Relaxed surfaces of Be3Ni2Si (P3m1)

Miller indices refer to the conventional cell with roughly a = 3.7 Å, c = 4.6 Å. A slab's termination, or an adsorbate's site, needn't be the most stable one. Unless it was free, the lattice is the bulk crystal's, which may come from another functional.

A (0001) slab (9 Be, 6 Ni and 3 Si atoms), relaxed in r2SCAN with the first 6 atoms held:
18
Lattice="3.7359 0 0 -1.8679 3.2354 0 0 0 26.7927" pbc="T T F"
Si 0 2.157 11.575
Ni 1.868 1.078 12.334
Be 0 0 13.029
Ni 0 2.157 13.898
Be 1.868 1.078 14.597
Be 0 0 15.218
Si 0 2.157 7.041
Ni 1.868 1.078 7.747
Be 0 0 8.338
Ni 0 2.157 9.33
Be 1.868 1.078 9.979
Be 0 0 10.616
Si 0 2.157 16.19
Ni 1.868 1.078 16.906
Be 0 0 17.491
Ni 0 2.157 18.612
Be 1.868 1.078 19.104
Be 0 0 19.552

A (11-20) slab (18 Be, 12 Ni and 6 Si atoms), relaxed in r2SCAN with the first 12 atoms held:
36
Lattice="4.5846 0 0 0 6.4707 0 0 0 23.3197" pbc="T T F"
Be 2.147 0 10.726
Be 4.543 0 10.726
Be 1.525 2.157 10.726
Ni 3.847 2.157 10.726
Ni 0.827 4.314 10.726
Si 3.088 4.314 10.726
Ni 0.827 1.078 12.594
Si 3.088 1.078 12.594
Be 2.147 3.235 12.594
Be 4.543 3.235 12.594
Be 1.525 5.392 12.594
Ni 3.847 5.392 12.594
Si 3.104 4.305 6.78
Be 1.583 2.217 7.021
Be 2.15 6.407 7.049
Be 4.472 0.001 7.058
Ni 3.875 2.181 7.059
Ni 0.836 4.387 7.092
Si 3.091 1.091 8.825
Be 0.034 3.239 8.84
Be 2.255 3.31 8.819
Ni 0.826 1.064 8.868
Be 1.474 5.399 8.896
Ni 3.78 5.363 8.869
Be 1.474 2.163 14.424
Be 0.034 0.004 14.48
Be 2.255 0.075 14.5
Ni 3.78 2.128 14.45
Ni 0.826 4.299 14.451
Si 3.091 4.327 14.495
Ni 0.836 1.152 16.227
Be 2.15 3.171 16.271
Be 4.472 3.236 16.262
Ni 3.875 5.416 16.26
Be 1.583 5.452 16.298
Si 3.104 1.069 16.54

A (10-10) slab (15 Be, 10 Ni and 5 Si atoms), relaxed in r2SCAN with the first 14 atoms held:
30
Lattice="3.7359 0 0 0 4.5846 0 0 0 29.0784" pbc="T T F"
Ni 0 0.827 11.304
Si 0 3.088 11.304
Be 1.868 1.525 12.382
Ni 1.868 3.847 12.382
Be 0 2.147 13.461
Be 0 4.543 13.461
Ni 1.868 0.827 14.539
Si 1.868 3.088 14.539
Be 0 1.525 15.618
Ni 0 3.847 15.618
Be 1.868 2.147 16.696
Be 1.868 4.543 16.696
Ni 0 0.827 17.775
Si 0 3.088 17.775
Be 0 0.35 7.262
Be 0 2.505 7.313
Si 1.868 3.699 7.68
Ni 1.868 1.399 7.908
Be 0 1.483 9.231
Ni 0 3.778 9.206
Be 1.868 2.487 9.983
Be 1.868 0.233 10.077
Be 1.868 1.529 18.915
Ni 1.868 3.815 18.94
Be 0 0.205 19.872
Be 0 2.456 19.939
Ni 1.868 0.741 21.02
Si 1.868 2.94 21.346
Ni 0 3.917 21.824
Be 0 1.582 21.903

A (01-12) slab (18 Be, 12 Ni and 6 Si atoms), relaxed in r2SCAN with the first 12 atoms held:
36
Lattice="3.7359 0 0 0 7.9302 0 0 0 23.5019" pbc="T T F"
Ni 1.868 6.638 10.731
Si 0 2.655 10.756
Ni 1.868 3.974 10.76
Be 0 5.256 10.816
Be 0 7.922 10.784
Be 1.868 1.231 10.901
Ni 0 1.348 12.601
Si 1.868 5.295 12.627
Ni 0 6.614 12.631
Be 1.868 2.631 12.655
Be 1.868 7.896 12.687
Be 0 3.871 12.771
Si 0 5.252 6.862
Be 0 2.666 7.041
Ni 1.868 1.491 7.116
Be 1.868 3.909 7.102
Ni 1.868 6.48 7.132
Be 0 7.928 7.108
Si 1.868 0.016 8.826
Ni 0 1.343 8.931
Be 1.868 2.651 8.929
Ni 0 4.009 8.901
Be 1.868 5.237 8.949
Be 0 6.465 8.953
Si 0 0.03 14.517
Ni 1.868 1.37 14.466
Be 0 2.615 14.528
Ni 1.868 3.956 14.454
Be 0 5.202 14.569
Be 1.868 6.465 14.675
Be 1.868 0.004 16.337
Ni 0 3.867 16.317
Ni 0 6.579 16.256
Be 1.868 5.197 16.435
Be 0 1.317 16.478
Si 1.868 2.617 16.508

A (01-11) slab (15 Be, 10 Ni and 5 Si atoms), relaxed in r2SCAN with the first 11 atoms held:
30
Lattice="3.7359 0 0 -1.8679 5.6112 0 0 0 26.6743" pbc="T T F"
Ni 0 3.163 11.276
Be 1.868 4.355 11.754
Be 0 5.485 12.277
Si 0 1.265 12.615
Ni 1.868 2.507 13.059
Be 0 3.697 13.539
Ni 1.868 5.028 13.919
Be 1.868 0.61 14.397
Be 0 1.739 14.92
Si 1.868 3.13 15.259
Ni 0 4.372 15.702
Si 1.868 3.195 7.218
Be 0 1.927 7.254
Ni 0 4.204 7.838
Be 1.868 5.495 8.255
Ni 1.868 1.272 8.489
Be 0 2.442 9.261
Be 1.868 3.611 9.565
Si 0 5.022 9.932
Ni 0 0.603 10.443
Be 1.868 1.828 10.832
Be 1.868 5.587 16.169
Ni 1.868 1.232 16.538
Be 0 2.457 16.901
Be 1.868 3.599 17.471
Ni 0 0.745 18.268
Si 0 5.175 18.264
Be 1.868 1.896 18.863
Ni 0 3.106 18.92
Be 1.868 4.331 19.412
